Relaxed structures from a DFT study of these cases:
- a 2-atom Pt cluster on bare θ-TaN(0001), ending in Ta
- a single Pt adatom on bare θ-TaN(0001), ending in Ta
- a 3-atom Pt cluster on bare θ-TaN(0001), ending in Ta
- a 4-atom Pt cluster on bare θ-TaN(0001), ending in Ta
- a 5-atom Pt cluster on bare θ-TaN(0001), ending in Ta
- a 6-atom Pt cluster on bare θ-TaN(0001), ending in Ta

They can include metastable forms and reference structures, such as a clean host or a free molecule. Learned potentials proposed many of the starting structures, and made any amorphous part.

A slab (N36Pt4Ta48), relaxed in PBEsol with the first 36 atoms held:
88
Lattice="10.1499 0 0 -5.0749 8.79 0 0 0 27.1" pbc="T T F"
Ta 0 0 2
Ta 5.075 0 2
Ta 2.537 1.465 2
Ta 7.612 1.465 2
Ta 0 2.93 2
Ta 5.075 2.93 2
Ta -2.538 4.395 2
Ta 2.537 4.395 2
Ta 0 5.86 2
Ta 5.075 5.86 2
Ta -2.538 7.325 2
Ta 2.537 7.325 2
N 3.383 0 3.44
N 8.458 0 3.44
N 0.846 1.465 3.44
N 5.921 1.465 3.44
N -1.692 2.93 3.44
N 3.383 2.93 3.44
N 0.846 4.395 3.44
N 5.921 4.395 3.44
N -1.692 5.86 3.44
N 3.383 5.86 3.44
N -4.229 7.325 3.44
N 0.846 7.325 3.44
Ta 0 0 4.88
Ta 5.075 0 4.88
Ta 2.537 1.465 4.88
Ta 7.612 1.465 4.88
Ta 0 2.93 4.88
Ta 5.075 2.93 4.88
Ta -2.538 4.395 4.88
Ta 2.537 4.395 4.88
Ta 0 5.86 4.88
Ta 5.075 5.86 4.88
Ta -2.538 7.325 4.88
Ta 2.537 7.325 4.88
N 3.383 0.001 6.319
N 8.461 0 6.314
N 0.846 1.465 6.319
N 5.923 1.465 6.315
N -1.689 2.93 6.314
N 3.383 2.929 6.319
N 0.844 4.398 6.315
N 5.919 4.393 6.314
N -1.693 5.862 6.314
N 3.382 5.858 6.314
N 0.844 7.327 6.314
N 5.919 7.322 6.315
Ta -2.538 4.395 7.749
Ta 2.537 7.325 7.749
Ta 5.076 0.004 7.758
Ta 2.537 1.465 7.763
Ta 7.619 1.465 7.755
Ta 0.003 2.933 7.758
Ta 5.076 2.926 7.758
Ta 2.533 4.394 7.758
Ta -0.004 5.866 7.755
Ta 5.071 5.854 7.755
Ta -2.542 7.326 7.758
Ta -5.072 8.787 7.758
N 0.842 1.465 9.184
N 5.949 1.465 9.158
N -1.686 2.938 9.152
N 3.385 2.933 9.184
N 0.831 4.421 9.159
N 5.924 4.386 9.152
N -1.702 5.861 9.152
N 3.373 5.859 9.152
N 0.85 7.334 9.152
N 5.906 7.3 9.159
N -1.69 8.787 9.184
N 3.389 8.782 9.152
Ta 5.13 0.002 10.634
Ta 2.538 1.464 10.631
Ta 7.663 1.465 10.624
Ta 5.129 2.928 10.634
Ta -0.026 2.98 10.634
Ta -2.538 4.395 10.599
Ta 2.507 4.442 10.635
Ta 5.049 5.816 10.624
Ta -0.026 5.904 10.624
Ta -2.568 7.279 10.635
Ta 2.537 7.325 10.599
Ta 5.05 8.741 10.634
Pt 0.752 1.466 12.552
Pt 3.429 3.008 12.553
Pt -1.643 8.707 12.553
Pt 2.538 1.463 14.415

A slab (N36Pt4Ta48), relaxed in PBEsol with the first 36 atoms held:
88
Lattice="10.1499 0 0 -5.0749 8.79 0 0 0 27.1" pbc="T T F"
Ta 0 0 2
Ta 5.075 0 2
Ta 2.537 1.465 2
Ta 7.612 1.465 2
Ta 0 2.93 2
Ta 5.075 2.93 2
Ta -2.538 4.395 2
Ta 2.537 4.395 2
Ta 0 5.86 2
Ta 5.075 5.86 2
Ta -2.538 7.325 2
Ta 2.537 7.325 2
N 3.383 0 3.44
N 8.458 0 3.44
N 0.846 1.465 3.44
N 5.921 1.465 3.44
N -1.692 2.93 3.44
N 3.383 2.93 3.44
N 0.846 4.395 3.44
N 5.921 4.395 3.44
N -1.692 5.86 3.44
N 3.383 5.86 3.44
N -4.229 7.325 3.44
N 0.846 7.325 3.44
Ta 0 0 4.88
Ta 5.075 0 4.88
Ta 2.537 1.465 4.88
Ta 7.612 1.465 4.88
Ta 0 2.93 4.88
Ta 5.075 2.93 4.88
Ta -2.538 4.395 4.88
Ta 2.537 4.395 4.88
Ta 0 5.86 4.88
Ta 5.075 5.86 4.88
Ta -2.538 7.325 4.88
Ta 2.537 7.325 4.88
N 3.383 0 6.319
N 8.46 0 6.314
N 0.846 1.465 6.319
N 5.923 1.465 6.315
N -1.69 2.93 6.314
N 3.383 2.929 6.319
N 0.844 4.397 6.315
N 5.919 4.393 6.314
N -1.693 5.862 6.314
N 3.382 5.858 6.314
N 0.844 7.327 6.314
N 5.919 7.322 6.315
Ta -2.538 4.395 7.749
Ta 2.537 7.325 7.749
Ta 5.076 0.004 7.758
Ta 2.537 1.465 7.763
Ta 7.619 1.465 7.755
Ta 0.003 2.933 7.758
Ta 5.076 2.926 7.758
Ta 2.533 4.394 7.758
Ta -0.004 5.866 7.755
Ta 5.071 5.854 7.755
Ta -2.542 7.326 7.758
Ta -5.072 8.787 7.758
N 0.842 1.464 9.183
N 5.949 1.464 9.158
N -1.685 2.937 9.152
N 3.384 2.932 9.184
N 0.831 4.42 9.158
N 5.924 4.385 9.152
N -1.702 5.861 9.152
N 3.373 5.858 9.152
N 0.849 7.335 9.152
N 5.906 7.3 9.158
N -1.691 8.787 9.183
N 3.389 8.782 9.152
Ta 5.13 0.003 10.634
Ta 2.537 1.464 10.631
Ta 7.665 1.464 10.624
Ta 5.13 2.926 10.634
Ta -0.025 2.979 10.634
Ta -2.538 4.395 10.599
Ta 2.506 4.441 10.634
Ta 5.048 5.814 10.623
Ta -0.027 5.905 10.624
Ta -2.568 7.279 10.634
Ta 2.537 7.325 10.599
Ta 5.05 8.741 10.634
Pt 0.75 1.465 12.552
Pt 3.431 3.013 12.551
Pt -1.644 8.707 12.552
Pt 2.538 1.466 14.408

A slab (N36Pt4Ta48, net moment 4 μB), relaxed in r2SCAN+rVV10 with the first 36 atoms held:
88
Lattice="10.1499 0 0 -5.0749 8.79 0 0 0 27.1" pbc="T T F"
Ta 0 0 2
Ta 5.075 0 2
Ta 2.537 1.465 2
Ta 7.612 1.465 2
Ta 0 2.93 2
Ta 5.075 2.93 2
Ta -2.538 4.395 2
Ta 2.537 4.395 2
Ta 0 5.86 2
Ta 5.075 5.86 2
Ta -2.538 7.325 2
Ta 2.537 7.325 2
N 3.383 0 3.44
N 8.458 0 3.44
N 0.846 1.465 3.44
N 5.921 1.465 3.44
N -1.692 2.93 3.44
N 3.383 2.93 3.44
N 0.846 4.395 3.44
N 5.921 4.395 3.44
N -1.692 5.86 3.44
N 3.383 5.86 3.44
N -4.229 7.325 3.44
N 0.846 7.325 3.44
Ta 0 0 4.88
Ta 5.075 0 4.88
Ta 2.537 1.465 4.88
Ta 7.612 1.465 4.88
Ta 0 2.93 4.88
Ta 5.075 2.93 4.88
Ta -2.538 4.395 4.88
Ta 2.537 4.395 4.88
Ta 0 5.86 4.88
Ta 5.075 5.86 4.88
Ta -2.538 7.325 4.88
Ta 2.537 7.325 4.88
N 3.381 0 6.321
N 8.457 0 6.321
N 0.846 1.464 6.327
N 5.921 1.467 6.322
N -1.692 2.932 6.321
N 3.383 2.927 6.323
N 0.847 4.395 6.326
N 5.922 4.395 6.326
N -1.692 5.863 6.323
N 3.383 5.858 6.321
N -4.229 7.326 6.327
N 0.846 7.323 6.322
Ta 5.075 0 7.757
Ta 10.147 0 7.768
Ta 2.534 1.463 7.773
Ta 7.611 1.468 7.763
Ta 0.001 2.93 7.768
Ta 5.077 2.93 7.769
Ta -2.536 4.4 7.768
Ta 2.539 4.39 7.768
Ta 0.002 5.86 7.769
Ta 5.076 5.86 7.768
Ta -2.541 7.327 7.773
Ta 2.536 7.322 7.763
N 3.393 0 9.173
N 8.428 0 9.178
N 0.827 1.463 9.196
N 5.923 1.46 9.175
N 3.392 2.914 9.178
N 8.452 2.935 9.168
N 0.849 4.401 9.202
N 5.924 4.389 9.202
N -1.682 5.876 9.178
N 3.377 5.855 9.168
N 0.848 7.33 9.175
N 5.902 7.327 9.196
Ta 5.08 0 10.617
Ta 7.588 1.474 10.641
Ta 2.513 7.316 10.641
Ta 10.077 0 10.654
Ta 2.586 1.445 10.68
Ta -0.044 2.915 10.655
Ta 5.08 2.917 10.672
Ta -2.487 4.406 10.655
Ta 2.587 4.384 10.655
Ta 0.005 5.873 10.672
Ta 5.031 5.875 10.656
Ta -2.489 7.345 10.68
Pt 0.909 1.402 12.626
Pt 0.946 4.293 12.571
Pt 6.02 4.496 12.571
Pt -4.166 7.388 12.626

A slab (N36Pt4Ta48), relaxed in RPBE with the first 36 atoms held:
88
Lattice="10.1499 0 0 -5.0749 8.79 0 0 0 27.1" pbc="T T F"
Ta 0 0 2
Ta 5.075 0 2
Ta 2.537 1.465 2
Ta 7.612 1.465 2
Ta 0 2.93 2
Ta 5.075 2.93 2
Ta -2.538 4.395 2
Ta 2.537 4.395 2
Ta 0 5.86 2
Ta 5.075 5.86 2
Ta -2.538 7.325 2
Ta 2.537 7.325 2
N 3.383 0 3.44
N 8.458 0 3.44
N 0.846 1.465 3.44
N 5.921 1.465 3.44
N -1.692 2.93 3.44
N 3.383 2.93 3.44
N 0.846 4.395 3.44
N 5.921 4.395 3.44
N -1.692 5.86 3.44
N 3.383 5.86 3.44
N -4.229 7.325 3.44
N 0.846 7.325 3.44
Ta 0 0 4.88
Ta 5.075 0 4.88
Ta 2.537 1.465 4.88
Ta 7.612 1.465 4.88
Ta 0 2.93 4.88
Ta 5.075 2.93 4.88
Ta -2.538 4.395 4.88
Ta 2.537 4.395 4.88
Ta 0 5.86 4.88
Ta 5.075 5.86 4.88
Ta -2.538 7.325 4.88
Ta 2.537 7.325 4.88
N 3.38 0 6.344
N 8.458 0 6.344
N 0.845 1.464 6.349
N 5.921 1.467 6.344
N -1.691 2.932 6.344
N 3.383 2.928 6.346
N 0.847 4.394 6.349
N 5.922 4.396 6.349
N -1.692 5.862 6.346
N 3.384 5.858 6.344
N -4.23 7.326 6.349
N 0.846 7.323 6.344
Ta 5.075 0 7.8
Ta 10.147 0 7.814
Ta 2.534 1.463 7.817
Ta 7.612 1.468 7.807
Ta 0.001 2.931 7.814
Ta 5.076 2.93 7.811
Ta -2.536 4.4 7.813
Ta 2.538 4.391 7.812
Ta 0.001 5.86 7.811
Ta 5.076 5.86 7.814
Ta -2.541 7.327 7.817
Ta 2.537 7.322 7.807
N 3.389 0 9.243
N 8.431 0 9.248
N 5.922 1.46 9.24
N 3.39 2.914 9.246
N 8.454 2.935 9.24
N -1.685 5.876 9.246
N 3.379 5.855 9.24
N 0.847 7.33 9.241
N 0.829 1.464 9.265
N 0.849 4.402 9.268
N 5.924 4.388 9.268
N 5.904 7.326 9.265
Ta 5.077 0 10.701
Ta 10.087 0 10.747
Ta 7.589 1.47 10.724
Ta -0.038 2.922 10.749
Ta -2.496 4.402 10.743
Ta 2.579 4.388 10.743
Ta 5.037 5.868 10.749
Ta 2.514 7.32 10.724
Ta 2.579 1.449 10.768
Ta 5.076 2.91 10.753
Ta 0.001 5.88 10.753
Ta -2.496 7.341 10.768
Pt 0.939 4.337 12.713
Pt 6.013 4.453 12.713
Pt 0.903 1.414 12.77
Pt -4.172 7.376 12.771

A slab (N36Pt4Ta48, net moment 4 μB), relaxed in r2SCAN+rVV10 with the first 36 atoms held:
88
Lattice="10.1499 0 0 -5.0749 8.79 0 0 0 27.1" pbc="T T F"
Ta 0 0 2
Ta 5.075 0 2
Ta 2.537 1.465 2
Ta 7.612 1.465 2
Ta 0 2.93 2
Ta 5.075 2.93 2
Ta -2.538 4.395 2
Ta 2.537 4.395 2
Ta 0 5.86 2
Ta 5.075 5.86 2
Ta -2.538 7.325 2
Ta 2.537 7.325 2
N 3.383 0 3.44
N 8.458 0 3.44
N 0.846 1.465 3.44
N 5.921 1.465 3.44
N -1.692 2.93 3.44
N 3.383 2.93 3.44
N 0.846 4.395 3.44
N 5.921 4.395 3.44
N -1.692 5.86 3.44
N 3.383 5.86 3.44
N -4.229 7.325 3.44
N 0.846 7.325 3.44
Ta 0 0 4.88
Ta 5.075 0 4.88
Ta 2.537 1.465 4.88
Ta 7.612 1.465 4.88
Ta 0 2.93 4.88
Ta 5.075 2.93 4.88
Ta -2.538 4.395 4.88
Ta 2.537 4.395 4.88
Ta 0 5.86 4.88
Ta 5.075 5.86 4.88
Ta -2.538 7.325 4.88
Ta 2.537 7.325 4.88
N 3.38 0.005 6.33
N 8.46 0.002 6.321
N 0.851 1.465 6.33
N 5.924 1.465 6.321
N -1.69 2.929 6.321
N 3.38 2.925 6.33
N 0.844 4.398 6.321
N 5.918 4.394 6.321
N -1.692 5.862 6.321
N 3.383 5.857 6.321
N 0.843 7.326 6.321
N 5.919 7.322 6.321
Ta 5.073 0.007 7.766
Ta 2.537 1.465 7.804
Ta 7.621 1.465 7.767
Ta 0.007 2.932 7.766
Ta 5.073 2.923 7.766
Ta -2.538 4.395 7.756
Ta 2.532 4.39 7.766
Ta -0.004 5.867 7.767
Ta 5.07 5.853 7.767
Ta -2.543 7.33 7.766
Ta 2.537 7.325 7.756
Ta -5.068 8.788 7.766
N 3.379 0.007 9.234
N 0.853 1.465 9.234
N 5.952 1.465 9.161
N -1.682 2.942 9.167
N 3.379 2.923 9.235
N 0.83 4.422 9.161
N 5.925 4.381 9.168
N -1.706 5.863 9.167
N 3.368 5.857 9.168
N 0.851 7.339 9.167
N 5.905 7.298 9.161
N 3.393 8.779 9.167
Ta 5.16 0.018 10.636
Ta 5.16 2.911 10.637
Ta -0.027 3.013 10.636
Ta -2.538 4.395 10.621
Ta 2.478 4.459 10.637
Ta -2.595 7.261 10.636
Ta 2.537 7.325 10.621
Ta 5.048 8.708 10.636
Ta 7.68 1.465 10.686
Ta 5.041 5.802 10.688
Ta -0.034 5.919 10.687
Ta 2.537 1.465 10.803
Pt 0.126 1.467 12.585
Pt 3.762 3.586 12.586
Pt -1.328 8.162 12.585
Pt 2.551 1.483 13.42

A slab (N36Pt4Ta48), relaxed in RPBE with the first 36 atoms held:
88
Lattice="10.1499 0 0 -5.0749 8.79 0 0 0 27.1" pbc="T T F"
Ta 0 0 2
Ta 5.075 0 2
Ta 2.537 1.465 2
Ta 7.612 1.465 2
Ta 0 2.93 2
Ta 5.075 2.93 2
Ta -2.538 4.395 2
Ta 2.537 4.395 2
Ta 0 5.86 2
Ta 5.075 5.86 2
Ta -2.538 7.325 2
Ta 2.537 7.325 2
N 3.383 0 3.44
N 8.458 0 3.44
N 0.846 1.465 3.44
N 5.921 1.465 3.44
N -1.692 2.93 3.44
N 3.383 2.93 3.44
N 0.846 4.395 3.44
N 5.921 4.395 3.44
N -1.692 5.86 3.44
N 3.383 5.86 3.44
N -4.229 7.325 3.44
N 0.846 7.325 3.44
Ta 0 0 4.88
Ta 5.075 0 4.88
Ta 2.537 1.465 4.88
Ta 7.612 1.465 4.88
Ta 0 2.93 4.88
Ta 5.075 2.93 4.88
Ta -2.538 4.395 4.88
Ta 2.537 4.395 4.88
Ta 0 5.86 4.88
Ta 5.075 5.86 4.88
Ta -2.538 7.325 4.88
Ta 2.537 7.325 4.88
N 3.382 0.002 6.348
N 8.461 0 6.342
N 0.847 1.465 6.348
N 5.923 1.465 6.343
N -1.689 2.93 6.342
N 3.382 2.928 6.348
N 0.844 4.397 6.343
N 5.919 4.393 6.342
N -1.693 5.862 6.342
N 3.382 5.858 6.342
N 0.844 7.327 6.342
N 5.919 7.323 6.343
Ta 5.075 0.004 7.814
Ta 2.537 1.465 7.826
Ta 7.619 1.465 7.809
Ta 0.003 2.932 7.814
Ta 5.075 2.926 7.814
Ta -2.538 4.395 7.802
Ta 2.533 4.393 7.814
Ta -0.004 5.866 7.81
Ta 5.071 5.854 7.809
Ta -2.542 7.327 7.814
Ta 2.537 7.325 7.802
Ta -5.072 8.788 7.814
N 5.95 1.465 9.241
N -1.685 2.939 9.235
N 0.831 4.42 9.241
N 5.925 4.385 9.235
N -1.703 5.862 9.234
N 3.372 5.858 9.234
N 0.85 7.335 9.235
N 5.906 7.3 9.241
N 3.39 8.781 9.235
N 0.845 1.465 9.276
N 3.384 2.931 9.276
N -1.691 8.789 9.276
Ta 5.132 0.005 10.746
Ta 7.665 1.465 10.736
Ta 5.132 2.924 10.746
Ta -0.024 2.983 10.746
Ta -2.538 4.395 10.708
Ta 2.504 4.442 10.746
Ta 5.048 5.814 10.736
Ta -0.027 5.906 10.736
Ta -2.571 7.278 10.746
Ta 2.537 7.325 10.708
Ta 5.051 8.737 10.746
Ta 2.537 1.465 10.768
Pt 0.698 1.465 12.724
Pt 3.456 3.058 12.725
Pt -1.618 8.661 12.725
Pt 2.537 1.464 14.609

A slab (N36Pt5Ta48), relaxed in PBEsol with the first 36 atoms held:
89
Lattice="10.1499 0 0 -5.0749 8.79 0 0 0 27.1" pbc="T T F"
Ta 0 0 2
Ta 5.075 0 2
Ta 2.537 1.465 2
Ta 7.612 1.465 2
Ta 0 2.93 2
Ta 5.075 2.93 2
Ta -2.538 4.395 2
Ta 2.537 4.395 2
Ta 0 5.86 2
Ta 5.075 5.86 2
Ta -2.538 7.325 2
Ta 2.537 7.325 2
N 3.383 0 3.44
N 8.458 0 3.44
N 0.846 1.465 3.44
N 5.921 1.465 3.44
N -1.692 2.93 3.44
N 3.383 2.93 3.44
N 0.846 4.395 3.44
N 5.921 4.395 3.44
N -1.692 5.86 3.44
N 3.383 5.86 3.44
N -4.229 7.325 3.44
N 0.846 7.325 3.44
Ta 0 0 4.88
Ta 5.075 0 4.88
Ta 2.537 1.465 4.88
Ta 7.612 1.465 4.88
Ta 0 2.93 4.88
Ta 5.075 2.93 4.88
Ta -2.538 4.395 4.88
Ta 2.537 4.395 4.88
Ta 0 5.86 4.88
Ta 5.075 5.86 4.88
Ta -2.538 7.325 4.88
Ta 2.537 7.325 4.88
N 3.383 0 6.317
N 8.457 0 6.315
N 0.847 1.464 6.319
N 5.921 1.465 6.32
N -1.692 2.932 6.316
N 3.383 2.928 6.316
N 0.846 4.395 6.32
N 5.922 4.396 6.32
N -1.692 5.861 6.317
N 3.382 5.86 6.315
N -4.229 7.325 6.32
N 0.846 7.325 6.318
Ta 5.076 0 7.755
Ta 2.538 1.463 7.759
Ta 7.611 1.467 7.753
Ta 0.003 2.93 7.753
Ta 5.077 2.93 7.753
Ta -2.537 4.398 7.76
Ta 2.536 4.393 7.753
Ta 0.001 5.86 7.755
Ta 5.074 5.861 7.753
Ta -2.54 7.325 7.759
Ta 2.535 7.325 7.755
Ta 5.074 8.789 7.753
N 0.841 1.46 9.177
N 5.922 1.459 9.178
N -1.691 2.936 9.155
N 3.383 2.924 9.155
N 0.847 4.402 9.178
N 5.915 4.401 9.178
N -1.687 5.868 9.162
N 3.367 5.864 9.157
N 0.842 7.325 9.167
N 5.904 7.326 9.172
N -1.688 8.783 9.162
N 3.367 8.786 9.157
Ta 2.585 1.441 10.647
Ta 7.637 1.464 10.626
Ta -0.033 2.908 10.625
Ta 5.042 2.952 10.625
Ta -2.49 4.42 10.647
Ta 2.562 4.396 10.626
Ta -0.006 5.872 10.637
Ta 5.023 5.872 10.623
Ta -2.491 7.325 10.648
Ta 2.518 7.326 10.631
Ta -0.007 8.778 10.637
Ta 5.024 8.778 10.623
Pt 5.988 1.576 12.537
Pt 0.914 4.285 12.537
Pt 0.913 1.376 12.587
Pt 5.989 4.485 12.587
Pt -4.157 7.326 12.585

A slab (N36Pt5Ta48), relaxed in PBEsol with the first 36 atoms held:
89
Lattice="10.1499 0 0 -5.0749 8.79 0 0 0 27.1" pbc="T T F"
Ta 0 0 2
Ta 5.075 0 2
Ta 2.537 1.465 2
Ta 7.612 1.465 2
Ta 0 2.93 2
Ta 5.075 2.93 2
Ta -2.538 4.395 2
Ta 2.537 4.395 2
Ta 0 5.86 2
Ta 5.075 5.86 2
Ta -2.538 7.325 2
Ta 2.537 7.325 2
N 3.383 0 3.44
N 8.458 0 3.44
N 0.846 1.465 3.44
N 5.921 1.465 3.44
N -1.692 2.93 3.44
N 3.383 2.93 3.44
N 0.846 4.395 3.44
N 5.921 4.395 3.44
N -1.692 5.86 3.44
N 3.383 5.86 3.44
N -4.229 7.325 3.44
N 0.846 7.325 3.44
Ta 0 0 4.88
Ta 5.075 0 4.88
Ta 2.537 1.465 4.88
Ta 7.612 1.465 4.88
Ta 0 2.93 4.88
Ta 5.075 2.93 4.88
Ta -2.538 4.395 4.88
Ta 2.537 4.395 4.88
Ta 0 5.86 4.88
Ta 5.075 5.86 4.88
Ta -2.538 7.325 4.88
Ta 2.537 7.325 4.88
N 3.384 0.003 6.316
N 0.846 1.466 6.318
N 5.922 1.464 6.315
N 3.385 2.932 6.315
N 8.456 2.929 6.318
N 0.846 4.395 6.318
N 5.923 4.395 6.315
N -1.693 5.862 6.315
N 3.382 5.857 6.315
N -4.229 7.327 6.313
N 0.844 7.324 6.319
N 3.382 8.788 6.314
Ta 5.076 5.86 7.748
Ta -0.001 0.001 7.753
Ta 5.074 0 7.757
Ta 2.54 1.471 7.757
Ta 7.613 1.459 7.758
Ta -0.003 2.929 7.757
Ta 5.079 2.93 7.754
Ta -2.538 4.397 7.757
Ta 2.537 4.394 7.761
Ta -0.003 5.861 7.758
Ta -2.537 7.331 7.755
Ta 2.535 7.319 7.755
N 3.382 0.015 9.157
N 0.848 1.462 9.174
N 5.921 1.464 9.154
N 3.407 2.94 9.163
N 8.441 2.922 9.184
N 0.837 4.392 9.179
N 5.923 4.402 9.151
N 3.394 5.848 9.154
N -1.711 5.879 9.157
N -4.226 7.327 9.153
N 0.838 7.323 9.178
N 3.385 8.77 9.151
Ta 5.068 0.022 10.641
Ta 7.584 1.413 10.64
Ta 2.581 1.481 10.635
Ta -0.017 2.926 10.615
Ta 5.112 2.935 10.617
Ta 7.583 4.428 10.638
Ta -0.052 5.863 10.628
Ta 5.083 5.867 10.597
Ta 2.571 7.302 10.632
Ta -2.567 7.368 10.621
Ta 5.071 8.755 10.629
Ta 2.572 4.385 10.653
Pt 0.91 7.31 12.524
Pt 0.879 1.438 12.56
Pt 8.365 2.91 12.564
Pt 0.84 4.394 12.608
Pt -0.06 2.874 14.492

A slab (N36Pt5Ta48), relaxed in PBEsol with the first 36 atoms held:
89
Lattice="10.1499 0 0 -5.0749 8.79 0 0 0 27.1" pbc="T T F"
Ta 0 0 2
Ta 5.075 0 2
Ta 2.537 1.465 2
Ta 7.612 1.465 2
Ta 0 2.93 2
Ta 5.075 2.93 2
Ta -2.538 4.395 2
Ta 2.537 4.395 2
Ta 0 5.86 2
Ta 5.075 5.86 2
Ta -2.538 7.325 2
Ta 2.537 7.325 2
N 3.383 0 3.44
N 8.458 0 3.44
N 0.846 1.465 3.44
N 5.921 1.465 3.44
N -1.692 2.93 3.44
N 3.383 2.93 3.44
N 0.846 4.395 3.44
N 5.921 4.395 3.44
N -1.692 5.86 3.44
N 3.383 5.86 3.44
N -4.229 7.325 3.44
N 0.846 7.325 3.44
Ta 0 0 4.88
Ta 5.075 0 4.88
Ta 2.537 1.465 4.88
Ta 7.612 1.465 4.88
Ta 0 2.93 4.88
Ta 5.075 2.93 4.88
Ta -2.538 4.395 4.88
Ta 2.537 4.395 4.88
Ta 0 5.86 4.88
Ta 5.075 5.86 4.88
Ta -2.538 7.325 4.88
Ta 2.537 7.325 4.88
N 3.385 0 6.315
N 8.458 0 6.319
N 0.845 1.462 6.315
N 5.919 1.467 6.315
N 3.384 2.932 6.313
N 8.456 2.929 6.319
N 0.845 4.393 6.314
N 5.921 4.398 6.316
N -1.691 5.859 6.315
N 3.384 5.861 6.319
N -4.228 7.327 6.315
N 0.845 7.324 6.319
Ta 2.539 1.465 7.747
Ta 5.075 0.002 7.757
Ta 7.609 1.465 7.758
Ta -0.002 2.924 7.756
Ta 5.075 2.937 7.755
Ta -2.538 4.395 7.757
Ta 2.537 4.396 7.753
Ta 0.001 5.854 7.758
Ta 5.077 5.866 7.757
Ta -2.533 7.325 7.754
Ta 2.535 7.324 7.759
Ta 5.074 8.789 7.762
N 3.386 0.008 9.15
N 0.856 1.453 9.154
N 5.902 1.484 9.158
N 3.385 2.932 9.154
N 8.45 2.929 9.178
N 0.848 4.375 9.151
N 5.92 4.411 9.157
N -1.691 5.859 9.153
N 3.385 5.857 9.175
N -4.205 7.336 9.164
N 0.829 7.317 9.186
N 3.374 8.787 9.18
Ta 5.045 0.037 10.638
Ta 2.545 1.473 10.596
Ta 7.559 1.468 10.628
Ta 0.033 2.906 10.634
Ta 5.045 2.976 10.624
Ta -2.544 4.419 10.642
Ta 2.533 4.36 10.628
Ta -0.029 5.806 10.639
Ta 5.12 5.877 10.635
Ta -2.497 7.331 10.618
Ta 2.521 7.32 10.621
Ta -5.039 8.78 10.653
Pt -1.633 2.917 12.526
Pt 8.458 0.005 12.608
Pt 3.423 5.821 12.561
Pt 0.737 7.305 12.563
Pt 2.474 7.267 14.477

A slab (N36Pt5Ta48, net moment 4 μB), relaxed in r2SCAN+rVV10 with the first 36 atoms held:
89
Lattice="10.1499 0 0 -5.0749 8.79 0 0 0 27.1" pbc="T T F"
Ta 0 0 2
Ta 5.075 0 2
Ta 2.537 1.465 2
Ta 7.612 1.465 2
Ta 0 2.93 2
Ta 5.075 2.93 2
Ta -2.538 4.395 2
Ta 2.537 4.395 2
Ta 0 5.86 2
Ta 5.075 5.86 2
Ta -2.538 7.325 2
Ta 2.537 7.325 2
N 3.383 0 3.44
N 8.458 0 3.44
N 0.846 1.465 3.44
N 5.921 1.465 3.44
N -1.692 2.93 3.44
N 3.383 2.93 3.44
N 0.846 4.395 3.44
N 5.921 4.395 3.44
N -1.692 5.86 3.44
N 3.383 5.86 3.44
N -4.229 7.325 3.44
N 0.846 7.325 3.44
Ta 0 0 4.88
Ta 5.075 0 4.88
Ta 2.537 1.465 4.88
Ta 7.612 1.465 4.88
Ta 0 2.93 4.88
Ta 5.075 2.93 4.88
Ta -2.538 4.395 4.88
Ta 2.537 4.395 4.88
Ta 0 5.86 4.88
Ta 5.075 5.86 4.88
Ta -2.538 7.325 4.88
Ta 2.537 7.325 4.88
N 3.383 -0.001 6.323
N 8.457 0 6.321
N 0.847 1.464 6.326
N 5.921 1.465 6.326
N -1.692 2.932 6.322
N 3.383 2.928 6.322
N 0.846 4.395 6.326
N 5.922 4.396 6.326
N -1.692 5.861 6.323
N 3.382 5.86 6.321
N -4.229 7.325 6.326
N 0.846 7.325 6.324
Ta 5.076 0 7.766
Ta 2.537 1.463 7.77
Ta 7.611 1.467 7.764
Ta 0.003 2.93 7.766
Ta 5.077 2.93 7.766
Ta -2.538 4.397 7.77
Ta 2.536 4.393 7.764
Ta 0.001 5.86 7.766
Ta 5.074 5.861 7.765
Ta -2.541 7.325 7.77
Ta 2.535 7.325 7.766
Ta 5.074 8.789 7.765
N 0.84 1.46 9.199
N 5.922 1.46 9.198
N -1.691 2.936 9.169
N 3.384 2.924 9.169
N 0.847 4.4 9.198
N 5.915 4.4 9.199
N -1.687 5.868 9.176
N 3.368 5.864 9.171
N 0.842 7.325 9.183
N 5.904 7.325 9.194
N -1.687 8.782 9.176
N 3.368 8.786 9.171
Ta 5.019 5.872 10.65
Ta 5.019 8.778 10.65
Ta 2.588 1.439 10.672
Ta 7.639 1.464 10.651
Ta -0.036 2.909 10.653
Ta 5.039 2.951 10.653
Ta -2.487 4.421 10.672
Ta 2.565 4.396 10.651
Ta -0.008 5.873 10.663
Ta -2.49 7.325 10.673
Ta 2.519 7.325 10.656
Ta -0.008 8.777 10.662
Pt 0.922 1.374 12.621
Pt 5.996 1.57 12.57
Pt 0.921 4.289 12.57
Pt 5.997 4.486 12.621
Pt -4.149 7.325 12.618
